Relaxed surfaces of NiIrSi4 (P4/mmm)

Miller indices refer to the conventional cell with roughly a = 3.9 Å, c = 5.5 Å. A slab's termination, or an adsorbate's site, needn't be the most stable one. Unless it was free, the lattice is the bulk crystal's, which may come from another functional.

A (101) slab (3 Ir, 3 Ni and 12 Si atoms), relaxed in RPBE:
18
Lattice="3.9784 0 0 0 6.8502 0 0 0 22.4979" pbc="T T F"
Si 1.989 3.454 7.281
Si 0 6.749 7.303
Ir 1.989 1.116 7.988
Ni 0 4.523 7.998
Si 1.989 5.606 8.773
Si 0 2.315 8.869
Si 1.989 1.144 10.412
Si 0 4.473 10.364
Ni 0 2.229 11.249
Ir 1.989 5.654 11.249
Si 1.989 3.315 12.086
Si 0 6.835 12.134
Si 0 2.143 13.629
Si 1.989 5.703 13.725
Ir 1.989 3.343 14.51
Ni 0 6.786 14.5
Si 1.989 1.004 15.217
Si 0 4.559 15.195

A (101) slab with H added as an adsorbate (1 H, 6 Ir, 6 Ni and 24 Si atoms), relaxed in RPBE with the first 20 atoms held:
37
Lattice="3.9784 6.8502 0 -3.9784 6.8502 0 0 0 22.4979" pbc="T T F"
Si -1.989 3.454 6.031
Si 1.989 3.454 6.031
Si 0 6.749 6.053
Si 0 13.599 6.053
Ni 0 4.523 6.748
Ir -1.989 7.966 6.738
Ir 1.989 7.966 6.738
Ni 0 11.373 6.748
Si -1.989 5.606 7.523
Si 1.989 5.606 7.523
Si 0 2.315 7.619
Si 0 9.165 7.619
Si 0 4.473 9.114
Si 0 11.324 9.114
Si -1.989 7.994 9.162
Si 1.989 7.994 9.162
Ni 0 2.229 9.999
Ir -1.989 5.654 9.999
Ir 1.989 5.654 9.999
Ni 0 9.079 9.999
Si 0 6.833 10.85
Si -1.99 10.171 10.808
Si 1.99 10.171 10.808
Si 0 13.684 10.868
Si 0.001 8.996 12.338
Si 0 2.151 12.386
Si -1.994 5.726 12.456
Si 1.995 5.726 12.455
Ni 0.001 6.797 13.241
Ir -1.978 10.219 13.24
Ir 1.98 10.219 13.24
Ni 0 13.665 13.321
Si 0.001 4.562 13.869
Si -1.943 7.907 13.919
Si 1.944 7.907 13.919
Si 0.001 11.365 13.919
H -0.001 12.833 14.738

A (101) slab with H added as an adsorbate (1 H, 6 Ir, 6 Ni and 24 Si atoms), relaxed in RPBE with the first 20 atoms held:
37
Lattice="3.9784 6.8502 0 -3.9784 6.8502 0 0 0 22.4979" pbc="T T F"
Si -1.989 3.454 6.031
Si 1.989 3.454 6.031
Si 0 6.749 6.053
Si 0 13.599 6.053
Ni 0 4.523 6.748
Ir -1.989 7.966 6.738
Ir 1.989 7.966 6.738
Ni 0 11.373 6.748
Si -1.989 5.606 7.523
Si 1.989 5.606 7.523
Si 0 2.315 7.619
Si 0 9.165 7.619
Si 0 4.473 9.114
Si 0 11.324 9.114
Si -1.989 7.994 9.162
Si 1.989 7.994 9.162
Ni 0 2.229 9.999
Ir -1.989 5.654 9.999
Ir 1.989 5.654 9.999
Ni 0 9.079 9.999
Si 0.005 6.847 10.825
Si 3.973 6.847 10.825
Si -1.989 10.158 10.783
Si 1.989 10.168 10.822
Si -0.013 2.14 12.381
Si 1.989 5.7 12.447
Si 0.013 8.99 12.381
Si -1.989 5.716 12.501
Ni 0.024 6.782 13.173
Ir -1.989 10.17 13.19
Ir 1.989 10.208 13.248
Ni -0.024 13.632 13.173
Si 0.02 4.564 13.888
Si -1.989 7.848 13.92
Si 1.989 7.85 13.905
Si -0.02 11.414 13.888
H -1.989 7.626 15.409

A (101) slab with H added as an adsorbate (1 H, 6 Ir, 6 Ni and 24 Si atoms), relaxed in RPBE with the first 20 atoms held:
37
Lattice="3.9784 6.8502 0 -3.9784 6.8502 0 0 0 22.4979" pbc="T T F"
Si -1.989 3.454 6.031
Si 1.989 3.454 6.031
Si 0 6.749 6.053
Si 0 13.599 6.053
Ni 0 4.523 6.748
Ir -1.989 7.966 6.738
Ir 1.989 7.966 6.738
Ni 0 11.373 6.748
Si -1.989 5.606 7.523
Si 1.989 5.606 7.523
Si 0 2.315 7.619
Si 0 9.165 7.619
Si 0 4.473 9.114
Si 0 11.324 9.114
Si -1.989 7.994 9.162
Si 1.989 7.994 9.162
Ni 0 2.229 9.999
Ir -1.989 5.654 9.999
Ir 1.989 5.654 9.999
Ni 0 9.079 9.999
Si -1.993 10.168 10.83
Si 1.989 10.167 10.806
Si -0.002 6.843 10.852
Si -0.003 13.691 10.858
Si 0.012 2.153 12.372
Si -2.022 5.724 12.428
Si -0.026 9.021 12.372
Si 1.989 5.701 12.468
Ni -0.002 6.798 13.238
Ir 1.994 10.209 13.235
Ni -0.007 13.645 13.258
Ir -1.979 10.186 13.36
Si -0.057 4.609 13.882
Si -1.984 7.821 13.946
Si 1.984 7.878 13.917
Si 0.029 11.416 13.913
H 1.206 3.766 14.832

A (101) slab with CO added as an adsorbate (1 C, 6 Ir, 6 Ni, 1 O and 24 Si atoms), relaxed in RPBE with the first 20 atoms held:
38
Lattice="3.9784 6.8502 0 -3.9784 6.8502 0 0 0 22.4979" pbc="T T F"
Si -1.989 3.454 6.031
Si 1.989 3.454 6.031
Si 0 6.749 6.053
Si 0 13.599 6.053
Ni 0 4.523 6.748
Ir -1.989 7.966 6.738
Ir 1.989 7.966 6.738
Ni 0 11.373 6.748
Si -1.989 5.606 7.523
Si 1.989 5.606 7.523
Si 0 2.315 7.619
Si 0 9.165 7.619
Si 0 4.473 9.114
Si 0 11.324 9.114
Si -1.989 7.994 9.162
Si 1.989 7.994 9.162
Ni 0 2.229 9.999
Ir -1.989 5.654 9.999
Ir 1.989 5.654 9.999
Ni 0 9.079 9.999
Si -3.977 6.848 10.817
Si -0.001 6.848 10.817
Si 1.989 10.164 10.774
Si -1.989 10.168 10.85
Si 0.046 2.176 12.383
Si -1.989 5.711 12.384
Si -0.046 9.026 12.383
Si 1.989 5.701 12.471
Ni -0.01 6.808 13.212
Ir 1.989 10.202 13.198
Ni 0.01 13.659 13.212
Ir -1.989 10.22 13.588
Si -0.092 4.633 13.855
Si -1.989 7.753 13.925
Si 1.989 7.879 13.898
Si 0.092 11.483 13.855
C -1.988 10.211 15.487
O -1.988 10.218 16.649

A (101) slab with CO added as an adsorbate (1 C, 6 Ir, 6 Ni, 1 O and 24 Si atoms), relaxed in RPBE with the first 20 atoms held:
38
Lattice="3.9784 6.8502 0 -3.9784 6.8502 0 0 0 22.4979" pbc="T T F"
Si -1.989 3.454 6.031
Si 1.989 3.454 6.031
Si 0 6.749 6.053
Si 0 13.599 6.053
Ni 0 4.523 6.748
Ir -1.989 7.966 6.738
Ir 1.989 7.966 6.738
Ni 0 11.373 6.748
Si -1.989 5.606 7.523
Si 1.989 5.606 7.523
Si 0 2.315 7.619
Si 0 9.165 7.619
Si 0 4.473 9.114
Si 0 11.324 9.114
Si -1.989 7.994 9.162
Si 1.989 7.994 9.162
Ni 0 2.229 9.999
Ir -1.989 5.654 9.999
Ir 1.989 5.654 9.999
Ni 0 9.079 9.999
Si 0 6.839 10.833
Si -1.98 10.165 10.779
Si 1.98 10.165 10.779
Si 0 13.682 10.813
Si 0 2.123 12.298
Si 0 8.936 12.358
Si -1.978 5.683 12.458
Si 1.978 5.683 12.458
Ir -1.981 10.153 13.219
Ir 1.981 10.153 13.219
Ni 0 13.59 13.227
Ni 0 6.758 13.512
Si 0 11.364 13.831
Si 0 4.421 13.856
Si -2.126 7.874 13.892
Si 2.126 7.874 13.892
C 0 6.881 15.296
O 0 6.892 16.459

A (101) slab with CO added as an adsorbate (1 C, 6 Ir, 6 Ni, 1 O and 24 Si atoms), relaxed in RPBE with the first 20 atoms held:
38
Lattice="3.9784 6.8502 0 -3.9784 6.8502 0 0 0 22.4979" pbc="T T F"
Si -1.989 3.454 6.031
Si 1.989 3.454 6.031
Si 0 6.749 6.053
Si 0 13.599 6.053
Ni 0 4.523 6.748
Ir -1.989 7.966 6.738
Ir 1.989 7.966 6.738
Ni 0 11.373 6.748
Si -1.989 5.606 7.523
Si 1.989 5.606 7.523
Si 0 2.315 7.619
Si 0 9.165 7.619
Si 0 4.473 9.114
Si 0 11.324 9.114
Si -1.989 7.994 9.162
Si 1.989 7.994 9.162
Ni 0 2.229 9.999
Ir -1.989 5.654 9.999
Ir 1.989 5.654 9.999
Ni 0 9.079 9.999
Si -0.002 6.835 10.829
Si -2 10.168 10.8
Si 1.993 10.159 10.771
Si 0.002 13.689 10.846
Si -0.034 8.99 12.313
Si -0.002 2.099 12.356
Si -1.992 5.68 12.462
Si 2.003 5.704 12.467
Ni -0.001 6.757 13.223
Ir 1.984 10.142 13.196
Ir -2.011 10.177 13.24
Ni 0.037 13.608 13.403
Si -0.017 4.527 13.846
Si -1.894 7.859 13.895
Si 1.864 7.875 13.939
Si 0.011 11.313 13.876
C 3.325 7.162 15.151
O 3.519 7.083 16.313
